Relaxed surfaces of Mn2CoB2 (P4/mbm)

Miller indices refer to the conventional cell with roughly a = 5.5 Å, c = 3.0 Å. A slab's termination, or an adsorbate's site, needn't be the most stable one. Unless it was free, the lattice is the bulk crystal's, which may come from another functional.

A (310) slab (28 B, 14 Co and 28 Mn atoms, net moment 97 μB), relaxed in r2SCAN:
70
Lattice="3.0046 0 0 0 17.3823 0 0 0 25.6468" pbc="T T F"
Mn 1.502 10.105 7.249
Mn 1.502 7.153 7.393
B 0 15.635 7.376
Co 0 12.219 7.536
Co 0 3.434 7.708
B 0 5.64 7.672
B 0 1.309 7.791
Mn 1.502 17.084 7.783
Mn 1.502 14.297 7.957
B 0 8.709 8.053
B 0 10.331 8.832
Mn 1.502 4.888 8.958
Mn 1.502 2.073 9.062
B 0 0.467 9.33
Co 0 6.935 9.386
B 0 13.479 9.389
Co 0 15.686 9.437
Mn 1.502 11.843 9.522
Mn 1.502 8.934 9.677
B 0 3.514 9.85
B 0 5.132 10.618
Mn 1.502 14.254 10.825
Mn 1.502 17.13 10.779
Co 0 10.434 11.039
B 0 12.644 10.974
Co 0 1.735 11.12
B 0 8.223 11.142
Mn 1.502 6.599 11.342
Mn 1.502 3.732 11.434
B 0 15.715 11.597
Mn 1.502 11.911 12.429
B 0 17.312 12.4
Mn 1.502 9.038 12.529
B 0 7.424 12.749
Co 0 5.215 12.823
Co 0 13.906 12.823
B 0 3.006 12.897
Mn 1.502 1.391 13.118
B 0 10.5 13.247
Mn 1.502 15.9 13.218
B 0 12.097 14.05
Mn 1.502 6.698 14.213
Mn 1.502 3.831 14.305
B 0 2.207 14.504
Co 0 8.694 14.526
Co 0 17.378 14.608
B 0 15.168 14.673
Mn 1.502 13.557 14.822
Mn 1.502 10.682 14.868
B 0 5.298 15.028
B 0 6.915 15.797
Mn 1.502 1.495 15.969
Mn 1.502 15.969 16.124
Co 0 12.126 16.21
Co 0 3.495 16.261
B 0 9.963 16.317
B 0 14.333 16.258
Mn 1.502 8.356 16.585
Mn 1.502 5.542 16.689
B 0 0.098 16.815
B 0 1.72 17.594
Mn 1.502 13.515 17.689
Co 0 6.995 17.938
B 0 9.12 17.855
Mn 1.502 10.728 17.864
B 0 4.789 17.974
Co 0 15.593 18.11
Mn 1.502 3.276 18.253
B 0 12.177 18.271
Mn 1.502 0.325 18.397

A (110) slab (24 B, 12 Co and 24 Mn atoms, net moment 82.1 μB), relaxed in r2SCAN with the first 22 atoms held:
60
Lattice="6.0092 0 0 0 7.7736 0 0 0 25.9404" pbc="T T F"
B 0 5.83 11.027
B 3.005 5.83 11.027
Mn 1.502 1.943 11.491
Mn 4.507 1.943 11.491
Co 0 0 12.075
Co 3.005 0 12.075
Co 0 3.887 12.075
Co 3.005 3.887 12.075
Mn 1.502 5.83 12.658
Mn 4.507 5.83 12.658
B 0 1.943 13.123
B 3.005 1.943 13.123
Mn 1.502 0.583 14.018
Mn 4.507 0.583 14.018
Mn 1.502 3.303 14.018
Mn 4.507 3.303 14.018
B 0 4.935 14.018
B 3.005 4.935 14.018
B 0 6.726 14.018
B 3.005 6.726 14.018
B 0 1.943 14.914
B 3.005 1.943 14.914
B 0 1.943 7.434
Mn 1.491 5.83 7.622
Mn 4.519 5.83 7.622
Co 3.005 0.04 8.198
Co 0 0.1 8.155
Co 0 3.787 8.155
Co 3.005 3.847 8.198
Mn 1.516 1.943 8.846
Mn 4.493 1.943 8.846
B 0 5.83 9.2
B 3.005 5.83 9.203
Mn 1.502 4.475 10.11
Mn 4.507 4.475 10.11
Mn 1.502 7.186 10.11
Mn 4.507 7.186 10.11
B 0 1.037 10.159
B 3.005 1.041 10.151
B 3.005 2.845 10.151
B 0 2.85 10.159
Mn 1.483 5.83 15.379
Mn 4.526 5.83 15.379
Co 3.005 0.014 15.889
Co 0 3.889 15.926
Co 3.005 3.873 15.889
Co 0 7.772 15.926
Mn 1.478 1.943 16.685
Mn 4.531 1.943 16.685
B 3.005 5.83 16.91
B 0 5.83 17.067
B 3.005 1.038 17.745
B 3.005 2.849 17.745
B 0 1.008 17.788
B 0 2.879 17.788
Mn 1.559 4.438 17.899
Mn 4.45 4.438 17.899
Mn 1.559 7.223 17.899
Mn 4.45 7.223 17.899
B 3.005 5.83 18.638

A (210) slab (20 B, 10 Co and 20 Mn atoms, net moment 68.6 μB), relaxed in r2SCAN with the first 18 atoms held:
50
Lattice="3.0046 0 0 0 12.2911 0 0 0 26.2021" pbc="T T F"
Co 0 1.229 10.888
B 0 8.224 11.171
B 0 11.345 11.268
Mn 1.502 9.772 11.687
Mn 1.502 2.888 12.056
Co 0 4.916 12.117
Mn 1.502 6.945 12.179
Mn 1.502 0.061 12.548
B 0 10.779 12.967
B 0 1.609 13.063
Co 0 8.604 13.347
B 0 3.308 13.63
B 0 6.429 13.726
Mn 1.502 4.855 14.146
Mn 1.502 10.263 14.515
Co 0 0 14.576
Mn 1.502 2.028 14.637
Mn 1.502 7.436 15.006
Mn 1.502 0.37 7.127
Mn 1.502 4.454 7.25
Co 0 2.423 7.272
Mn 1.502 9.795 7.7
B 0 8.339 8.187
B 0 11.402 8.153
Co 0 6.198 8.446
B 0 0.832 8.688
B 0 3.973 8.775
Mn 1.502 2.396 9.237
Mn 1.502 7.79 9.568
Co 0 9.843 9.709
Mn 1.502 11.864 9.728
Mn 1.502 4.989 10.054
B 0 3.421 10.502
B 0 6.517 10.62
B 0 5.845 15.428
B 0 8.991 15.508
Co 0 3.685 15.781
B 0 10.696 16.062
B 0 1.523 16.182
Mn 1.502 12.238 16.657
Co 0 7.373 16.934
Mn 1.502 5.301 17.082
Mn 1.502 9.441 17.113
Mn 1.502 2.518 17.581
B 0 0.886 17.81
B 0 4.096 17.862
Co 0 11.054 18.167
B 0 5.838 18.414
B 0 8.834 18.492
Mn 1.502 7.339 18.946

A (221) slab (28 B, 14 Co and 28 Mn atoms, net moment 98.7 μB), relaxed in r2SCAN with the first 25 atoms held:
70
Lattice="7.7736 0 0 3.8868 7.1566 0 0 0 25.2768" pbc="T T F"
Mn 5.83 1.356 10.958
Co 3.887 2.935 11.284
Co 7.774 2.935 11.284
B 8.822 6.513 11.284
B 10.612 6.513 11.284
Mn 9.717 4.513 11.61
B 5.83 6.027 12.035
Mn 0.583 0.618 12.1
Mn 3.303 0.618 12.1
B 1.943 2.366 12.164
Mn 5.83 3.879 12.589
B 4.935 1.879 12.915
B 6.726 1.879 12.915
Co 3.887 5.458 12.915
Co 7.774 5.458 12.915
Mn 9.717 7.036 13.241
B 1.943 1.393 13.667
Mn 3.303 3.141 13.731
Mn 8.357 3.141 13.731
B 9.717 4.888 13.795
Mn 5.83 6.402 14.221
Co 3.887 0.824 14.547
Co 7.774 0.824 14.547
B 4.935 4.402 14.547
B 6.726 4.402 14.547
Mn 4.496 0.29 7.263
Mn 7.164 0.29 7.263
B 9.717 5.716 7.259
B 5.83 1.86 7.356
Mn 1.943 3.493 7.707
B 1.085 1.467 8.05
B 2.802 1.467 8.05
Co 3.821 5.122 8.127
Co 7.839 5.122 8.127
Mn 5.83 6.635 8.396
Mn 4.461 2.721 8.702
Mn 7.199 2.721 8.702
B 5.83 4.49 8.775
B 5.83 0.982 8.863
Mn 9.717 5.999 9.385
B 2.852 3.991 9.646
B 8.808 3.991 9.646
Co 3.878 0.414 9.676
Co 7.782 0.414 9.676
Mn 1.943 1.998 10.013
B 5.83 3.49 10.331
Mn 4.495 5.237 10.461
Mn 7.165 5.237 10.461
B 5.83 6.996 10.54
Mn 5.83 2.396 14.838
B 9.717 3.919 15.289
Mn 3.3 5.673 15.388
Mn 8.36 5.673 15.388
B 5.83 0.255 15.483
Mn 1.943 1.782 15.761
Co 3.924 3.354 16.246
Co 7.737 3.354 16.246
B 4.939 6.939 16.168
B 6.721 6.939 16.168
Mn 5.83 4.914 16.467
Mn 4.461 1.072 17.044
Mn 7.2 1.072 17.044
B 5.83 2.746 16.955
B 9.717 6.461 17.057
Mn 9.717 4.275 17.397
B 2.795 2.299 17.71
B 8.865 2.299 17.71
Co 3.944 5.81 17.749
Co 7.717 5.81 17.749
Mn 1.943 0.374 18.07
